Relaxed structures: Ca3Ba on amorphous HfSiO4

The learned potential PET-MAD made the oxide and the electrode by melting and quenching. DFT then relaxed the atoms toward forces of 0.1 eV/Å.

A periodic stack of oxide and electrode (Ba6Ca19Hf19O76Si19), relaxed in r2SCAN:
139
Lattice="10.5 0 0 0 10.5 0 0 0 25.7924" pbc="T T T"
O 6.224 1.114 0.108
O 8.934 8.466 0.207
O 3.95 0.009 0.333
O 9.27 0.728 0.265
Hf 5.764 3.272 0.398
O 6.058 9.023 0.737
Si 3.957 5.499 0.785
Si 5.427 0 1.016
O 5.248 6.472 1.034
O 1.956 8.412 1.065
Hf 2.172 0.132 1.235
O 9.191 6.18 1.284
O 3.968 3.922 1.373
Si 5.746 7.782 1.772
Si 9.341 0.85 1.863
O 0.728 4.031 2.06
O 3.001 5.942 2.227
O 6.495 3.983 2.296
Hf 9.401 4.333 2.285
O 0.321 0.341 2.365
O 2.417 1.735 2.375
O 8.951 2.323 2.414
Hf 8.86 8.272 2.481
O 8.37 10.2 2.493
O 5.394 0.404 2.564
O 7.116 7.519 2.565
O 4.55 8.286 2.736
Hf 2.547 3.688 2.973
Hf 2.533 7.654 3.085
O 2.688 9.776 3.158
O 0.414 7.847 3.328
Si 5.859 4.324 3.76
O 5.481 5.914 4.038
O 4.435 3.546 4.078
O 9.36 5.14 4.073
Hf 1.559 0.826 4.187
Hf 4.641 10.001 4.196
O 1.692 4.562 4.596
O 8.822 8.495 4.588
O 6.869 3.827 4.948
O 3.384 7.424 4.943
Si 10.41 8.274 4.87
Ba 8.105 1.42 5.019
O 0.264 2.148 5.048
Si 4.973 7.023 5.144
O 5.719 8.505 5.125
O 5.528 1.005 5.166
O 0.719 9.569 5.355
O 3.126 0.341 5.454
Si 1.151 3.436 5.638
Si 9.651 5.541 5.631
Hf 3.98 2.253 5.702
O 0.047 6.93 5.785
O 10.432 4.332 6.434
O 8.276 5.79 6.465
O 5.464 6.451 6.594
O 2.26 2.989 6.749
Ca 7.452 7.977 6.715
Hf 6.409 4.616 6.784
O 5.023 3.277 7.192
Ba 2.374 9.221 7.486
Ca 9.168 4.342 8.581
Ca 6.218 1.648 8.665
Ba 2.931 3.656 9.194
Ca 9.753 0.514 10.231
Ca 0.691 7.264 10.718
Ba 7.114 7.403 11.327
Ca 10.322 3.96 12.297
Ca 6.304 3.092 12.418
Ba 3.122 10.453 12.352
Ca 3.524 6.063 13.44
Ca 9.205 0.767 14.397
Ca 0.029 7.603 14.482
Ca 2.097 2.858 15.165
Ca 8.167 4.567 15.408
Ca 6.672 8.242 15.626
Ca 5.585 1.622 16.04
Ca 2.761 9.398 16.889
Ca 4.4 5.247 17.057
Ca 0.83 5.662 17.696
Si 2.877 2.874 17.959
Ca 10.096 2.095 18.131
O 4.081 3.635 18.985
O 1.713 2.432 19.138
Ca 7.492 5.075 19.163
Si 3.125 7.068 19.193
O 3.123 8.771 19.234
O 4.351 1.048 20.017
O 1.677 6.588 20.067
O 6.865 3.155 20.246
O 4.306 6.71 20.338
Ba 10.214 9.014 20.439
O 9.808 2.017 20.531
Hf 4.853 2.836 20.664
Hf 3.791 9.899 20.801
Hf 1.27 2.389 21.066
O 7.979 0.104 21.237
O 1.773 0.306 21.228
O 0.912 4.33 21.335
O 6.729 6.124 21.296
O 5.642 9.237 21.294
Hf 8.045 2.156 21.509
Si 1.159 5.882 21.463
Si 5.156 6.207 21.604
O 2.44 8.569 21.93
Si 7.106 9.421 21.93
O 3.184 2.796 21.987
O 4.811 4.665 21.988
O 10.389 6.723 21.995
O 8.125 8.163 22.011
O 6.006 1.794 22.259
Hf 8.48 6.169 22.344
O 2.332 6.028 22.683
O 8.455 3.917 22.838
O 4.617 7.128 22.898
O 3.773 0.017 23.031
Si 3.036 7.493 22.962
O 0.81 1.769 23.076
Hf 1.709 10.345 23.194
Hf 3.658 4.03 23.617
O 10.337 9.662 23.56
O 6.91 9.835 23.57
O 8.377 1.568 23.675
Hf 5.373 0.818 23.802
Si 8.596 3.097 24.267
O 2.482 8.296 24.312
O 8.53 6.304 24.369
O 4.631 2.506 24.529
Si 0.956 2.419 24.567
O 2.037 3.578 24.607
Hf 8.753 10.107 24.567
O 10.059 3.137 24.994
O 4.849 4.821 25.158
O 0.411 6.925 25.219
O 1.485 0.997 25.267
O 7.546 3.575 25.387
O 2.843 6.143 25.547
Si 9.339 6.899 25.605
Si 1.877 7.421 25.579

A periodic stack of oxide and electrode (Ba6Ca19Hf19O76Si19), relaxed in r2SCAN:
139
Lattice="10.5 0 0 0 10.5 0 0 0 25.4374" pbc="T T T"
O 9.008 3.822 0.004
O 1.37 3.178 0.102
O 3.542 9.669 0.126
Si 8.603 9.012 0.417
Hf 7.167 4.379 0.581
O 5.383 7.769 0.616
O 8.289 0.074 0.755
O 1.035 0.299 0.787
Hf 10.316 4.662 1.055
O 3.567 1.182 1.352
O 2.346 7.888 1.483
Hf 1.655 1.932 1.61
O 6.838 2.145 1.651
Hf 4.886 2.803 1.696
O 8.227 8.13 1.708
Si 7.296 0.614 1.924
Hf 4.424 8.915 1.875
O 8.498 5.27 2.039
O 5.999 10.175 2.238
O 5.734 4.64 2.306
O 0.202 6.528 2.284
O 0.007 3.037 2.378
O 2.97 3.292 2.597
Si 1.35 7.575 2.714
Hf 8.772 6.912 3.15
O 0.673 9.041 3.163
O 8.31 0.664 3.259
O 4.504 7.455 3.357
O 3.183 9.656 3.432
O 1.458 1.168 3.694
Hf 5.374 5.693 3.942
O 4.933 2.146 3.97
Si 1.705 10.06 3.964
O 2.004 7.01 4.088
Hf 10.097 2.429 4.22
O 7.074 6.738 4.181
O 8.611 8.709 4.504
Hf 3.07 2.977 4.616
Si 8.573 10.312 4.624
O 8.345 3.157 4.675
O 3.546 4.917 4.836
O 9.814 6.028 4.92
O 1.024 3.613 4.974
Hf 3.526 8.176 5.138
O 9.873 0.583 5.224
O 5.011 9.562 5.444
Hf 5.391 1.041 5.536
O 6.131 4.552 5.525
O 1.879 9.597 5.51
Hf 1.492 5.596 5.604
Hf 6.762 8.316 5.721
O 7.314 10.435 5.664
O 5.146 7.082 5.816
Si 7.373 3.61 5.894
O 3.644 1.763 6.175
Si 9.163 5.925 6.415
O 6.728 2.304 6.627
O 2.59 6.99 6.613
O 8.459 4.467 6.831
O 8.116 7.076 6.832
Ca 4.506 5.481 7.145
Ca 0.546 10.345 7.137
O 0.076 5.803 7.261
Ca 7.531 0.825 8.21
Ca 10.121 3.823 8.54
Ba 3.375 2.271 8.733
Ca 1.541 6.976 8.713
Ca 7.812 7.609 9.05
Ba 10.458 10.275 11.064
Ba 4.485 5.729 11.398
Ba 4.658 9.94 11.424
Ca 7.392 3.012 11.488
Ba 0.896 3.726 12.447
Ca 8.415 6.711 12.864
Ca 1.365 7.692 13.946
Ca 7.918 0.012 14.132
Ca 4.673 2.75 14.248
Ba 5.136 7.225 15.168
Ca 1.462 0.628 15.374
Ca 8.226 3.606 15.418
Ca 1.595 4.651 16.204
Ca 9.265 8.515 17.088
Ca 5.239 0.367 17.182
Ca 4.947 3.993 17.922
O 2.871 4.761 18.095
O 0.36 5.123 18.39
Ca 2.598 8.561 18.682
O 8.766 6.847 18.865
O 8.301 9.587 18.945
O 8.399 4.195 18.973
Ca 1.58 1.568 19.094
Si 1.8 5.014 19.233
Si 9.451 5.411 19.194
O 6.063 0.463 19.35
Si 7.604 0.279 19.814
O 6.052 3.163 19.752
O 8.335 1.717 19.875
Si 7.643 3.205 20.044
O 2.093 6.428 19.981
O 1.684 3.743 20.256
Hf 7.828 8.061 20.254
Hf 4.906 1.575 20.674
O 9.97 5.398 20.717
O 5.974 7.561 20.748
O 2.315 8.7 21.001
O 7.553 9.963 21.267
O 1.424 1.554 21.548
O 7.939 3.714 21.531
Si 2.25 7.158 21.468
O 3.705 2.925 21.748
Si 2.08 3.041 21.714
O 9.083 7.655 21.652
O 4.584 10.182 21.858
O 3.714 6.645 22.016
Si 9.899 6.313 22.059
Si 5.331 6.865 22.065
Hf 2.589 10.471 22.191
O 6.21 5.524 22.277
O 6.055 1.648 22.413
O 0.966 6.691 22.366
Si 7.524 4.655 22.782
O 1.436 3.886 22.921
Hf 6.218 10.236 22.956
O 8.902 5.515 23.071
O 5.634 7.866 23.349
O 1.701 9.341 23.479
O 3.344 1.181 23.829
Hf 4.943 2.955 23.998
O 6.892 3.738 23.957
O 3.515 4.286 24.401
Si 1.9 4.301 24.45
O 7.529 8.689 24.619
O 5.643 0.195 24.747
Si 6.365 7.536 24.837
O 6.971 6.08 24.987
O 1.056 5.535 25.068
Si 4.128 0.734 25.234
O 10.06 8.628 25.352
Hf 1.483 9.12 25.394
